Relaxed structures: Fm-3m MgO(100) on P212121 BaGeO3(001)

6 cells of MgO(100) on 2 of BaGeO3(001), with [011] along [010]; the film is strained by +3.5% and −3.7% in the plane and +0.1% along its normal. The learned potential PET-MAD placed the film on the substrate, for up to three pairs of terminations. DFT then relaxed up to 6 Å on each side of the interface, with the rest of the substrate held and the rest of the film rigid, and the same atoms of each slab alone.

The interface (12 Ba, 12 Ge, 54 Mg and 90 O atoms), relaxed in r2SCAN+rVV10:
168
Lattice="0 5.7 0 -9.1875 0 0 0 0 50.4" pbc="T T F"
O -8.109 5.239 7.116
O -3.515 5.239 7.116
Ba -5.884 1.008 7.519
Ba -1.291 1.008 7.519
O -8.113 2.298 8.047
O -3.519 2.298 8.047
Ge -8.403 3.985 8.23
Ge -3.809 3.985 8.23
O -5.606 4.011 8.57
O -1.013 4.011 8.57
O -7.906 4.425 9.931
O -3.312 4.425 9.931
Ge -6.128 4.561 10.199
Ge -1.535 4.561 10.199
O -5.834 0.567 10.283
O -1.24 0.567 10.283
Ba -8.19 1.796 11.004
Ba -3.597 1.796 11.004
O -5.782 3.496 11.503
O -1.189 3.496 11.503
O -8.018 0.644 13.377
O -3.424 0.644 13.377
Ba -5.633 4.665 13.854
Ba -1.04 4.665 13.854
O -7.992 3.449 14.508
O -3.398 3.449 14.508
Ge -7.7 1.754 14.657
Ge -3.106 1.754 14.657
O -5.915 1.648 14.974
O -1.322 1.648 14.974
O -8.212 1.202 16.299
O -3.618 1.202 16.299
Ge -5.403 1.097 16.616
Ge -0.809 1.097 16.616
O -5.695 5.101 16.765
O -1.101 5.101 16.765
Ba -7.93 3.885 17.42
Ba -3.337 3.885 17.42
O -5.721 2.206 17.896
O -1.127 2.206 17.896
O -8.116 5.152 19.703
O -3.481 5.082 19.814
Ba -5.869 1.065 20.246
Ba -1.295 1.085 20.246
O -8.099 2.368 20.835
O -3.527 2.287 20.944
Ge -8.43 4.053 20.988
Ge -3.792 3.986 21.104
O -1.012 4.13 21.348
O -5.57 4.105 21.404
O -7.904 4.695 22.576
O -3.251 4.442 22.772
Ge -6.151 4.644 23.026
Ge -1.454 4.635 23.039
O -1.27 0.643 23.142
O -5.764 0.612 23.194
Ba -8.152 1.806 23.621
Ba -3.584 1.847 23.772
O -5.998 3.44 24.226
O -0.966 3.494 24.21
O -8.079 2.12 26.341
Mg -6.465 3.586 26.273
Mg -0.495 3.596 26.261
O -8.07 5.022 26.417
O -4.937 2.108 26.5
O -2.016 2.111 26.507
Mg -6.497 0.698 26.564
Mg -0.461 0.701 26.574
O -4.967 5.007 26.57
O -1.989 5.009 26.565
Mg -3.475 0.682 26.725
Mg -3.477 3.591 26.65
O -6.553 0.723 28.609
O -0.403 0.722 28.613
Mg -8.073 2.167 28.565
Mg -5.029 2.151 28.638
Mg -1.925 2.153 28.639
O -6.546 3.558 28.591
O -0.409 3.561 28.594
Mg -8.071 4.964 28.558
O -3.477 0.715 28.699
O -3.478 3.562 28.668
Mg -5.037 4.976 28.653
Mg -1.918 4.975 28.655
Mg -6.555 0.716 30.72
Mg -3.477 0.716 30.737
Mg -0.4 0.716 30.721
O -8.071 2.141 30.717
O -5.019 2.141 30.73
O -1.935 2.141 30.73
Mg -6.553 3.563 30.721
Mg -3.477 3.563 30.736
Mg -0.401 3.563 30.722
O -8.07 4.989 30.713
O -5.02 4.988 30.73
O -1.935 4.988 30.731
O -6.54 0.715 32.825
O -3.477 0.715 32.825
O -0.415 0.715 32.825
Mg -8.071 2.14 32.825
Mg -5.008 2.14 32.825
Mg -1.946 2.14 32.825
O -6.54 3.565 32.825
O -3.477 3.565 32.825
O -0.415 3.565 32.825
Mg -8.071 4.99 32.825
Mg -5.008 4.99 32.825
Mg -1.946 4.99 32.825
Mg -6.54 0.715 34.92
Mg -3.477 0.715 34.92
Mg -0.415 0.715 34.92
O -8.071 2.14 34.92
O -5.008 2.14 34.92
O -1.946 2.14 34.92
Mg -6.54 3.565 34.92
Mg -3.477 3.565 34.92
Mg -0.415 3.565 34.92
O -8.071 4.99 34.92
O -5.008 4.99 34.92
O -1.946 4.99 34.92
O -6.54 0.715 37.015
O -3.477 0.715 37.015
O -0.415 0.715 37.015
Mg -8.071 2.14 37.015
Mg -5.008 2.14 37.015
Mg -1.946 2.14 37.015
O -6.54 3.565 37.015
O -3.477 3.565 37.015
O -0.415 3.565 37.015
Mg -8.071 4.99 37.015
Mg -5.008 4.99 37.015
Mg -1.946 4.99 37.015
Mg -6.542 0.714 39.111
Mg -3.48 0.714 39.111
Mg -0.417 0.714 39.111
O -8.072 2.139 39.095
O -5.01 2.139 39.095
O -1.948 2.139 39.095
Mg -6.542 3.564 39.111
Mg -3.48 3.564 39.111
Mg -0.417 3.564 39.111
O -8.072 4.989 39.095
O -5.01 4.989 39.095
O -1.948 4.989 39.095
O -6.542 0.715 41.185
O -3.48 0.715 41.185
O -0.417 0.715 41.185
Mg -8.073 2.14 41.203
Mg -5.011 2.14 41.203
Mg -1.949 2.14 41.203
O -6.542 3.564 41.185
O -3.48 3.564 41.185
O -0.417 3.564 41.185
Mg -8.073 4.99 41.203
Mg -5.011 4.99 41.203
Mg -1.949 4.99 41.203
Mg -6.542 0.715 43.288
Mg -3.48 0.715 43.288
Mg -0.417 0.715 43.288
O -8.073 2.14 43.304
O -5.01 2.14 43.304
O -1.948 2.14 43.304
Mg -6.542 3.565 43.288
Mg -3.48 3.565 43.288
Mg -0.417 3.565 43.288
O -8.073 4.99 43.304
O -5.01 4.99 43.304
O -1.948 4.99 43.304

The strained slab of Fm-3m MgO(100) alone (54 Mg and 54 O atoms), relaxed in r2SCAN+rVV10:
108
Lattice="0 5.7 0 -9.1875 0 0 0 0 30.24" pbc="T T F"
Mg -6.271 0.336 6.747
Mg -3.208 0.336 6.747
Mg -0.146 0.336 6.747
O -7.802 1.761 6.706
O -4.739 1.761 6.706
O -1.677 1.761 6.706
Mg -6.271 3.186 6.747
Mg -3.208 3.186 6.747
Mg -0.146 3.186 6.747
O -7.802 4.611 6.706
O -4.739 4.611 6.706
O -1.677 4.611 6.706
O -6.271 0.336 8.831
O -3.208 0.336 8.831
O -0.146 0.336 8.831
Mg -7.802 1.761 8.824
Mg -4.739 1.761 8.824
Mg -1.677 1.761 8.824
O -6.271 3.186 8.831
O -3.208 3.186 8.831
O -0.146 3.186 8.831
Mg -7.802 4.611 8.824
Mg -4.739 4.611 8.824
Mg -1.677 4.611 8.824
Mg -6.271 0.336 10.927
Mg -3.208 0.336 10.927
Mg -0.146 0.336 10.927
O -7.802 1.761 10.927
O -4.739 1.761 10.927
O -1.677 1.761 10.927
Mg -6.271 3.186 10.927
Mg -3.208 3.186 10.927
Mg -0.146 3.186 10.927
O -7.802 4.611 10.927
O -4.739 4.611 10.927
O -1.677 4.611 10.927
O -6.271 0.336 13.025
O -3.208 0.336 13.025
O -0.145 0.336 13.025
Mg -7.802 1.761 13.025
Mg -4.739 1.761 13.025
Mg -1.677 1.761 13.025
O -6.271 3.186 13.025
O -3.208 3.186 13.025
O -0.145 3.186 13.025
Mg -7.802 4.611 13.025
Mg -4.739 4.611 13.025
Mg -1.677 4.611 13.025
Mg -6.271 0.336 15.12
Mg -3.208 0.336 15.12
Mg -0.145 0.336 15.12
O -7.802 1.761 15.12
O -4.739 1.761 15.12
O -1.677 1.761 15.12
Mg -6.271 3.186 15.12
Mg -3.208 3.186 15.12
Mg -0.145 3.186 15.12
O -7.802 4.611 15.12
O -4.739 4.611 15.12
O -1.677 4.611 15.12
O -6.271 0.336 17.215
O -3.208 0.336 17.215
O -0.145 0.336 17.215
Mg -7.802 1.761 17.215
Mg -4.739 1.761 17.215
Mg -1.677 1.761 17.215
O -6.271 3.186 17.215
O -3.208 3.186 17.215
O -0.145 3.186 17.215
Mg -7.802 4.611 17.215
Mg -4.739 4.611 17.215
Mg -1.677 4.611 17.215
Mg -6.273 0.336 19.312
Mg -3.21 0.336 19.312
Mg -0.148 0.336 19.312
O -7.803 1.761 19.295
O -4.741 1.761 19.295
O -1.678 1.761 19.295
Mg -6.273 3.186 19.312
Mg -3.21 3.186 19.312
Mg -0.148 3.186 19.312
O -7.803 4.611 19.295
O -4.741 4.611 19.295
O -1.678 4.611 19.295
O -6.273 0.336 21.386
O -3.21 0.336 21.386
O -0.148 0.336 21.386
Mg -7.804 1.761 21.404
Mg -4.742 1.761 21.404
Mg -1.679 1.761 21.404
O -6.273 3.186 21.386
O -3.21 3.186 21.386
O -0.148 3.186 21.386
Mg -7.804 4.611 21.404
Mg -4.742 4.611 21.404
Mg -1.679 4.611 21.404
Mg -6.273 0.336 23.489
Mg -3.211 0.336 23.489
Mg -0.148 0.336 23.489
O -7.803 1.761 23.505
O -4.741 1.761 23.505
O -1.678 1.761 23.505
Mg -6.273 3.186 23.489
Mg -3.211 3.186 23.489
Mg -0.148 3.186 23.489
O -7.803 4.611 23.505
O -4.741 4.611 23.505
O -1.678 4.611 23.505
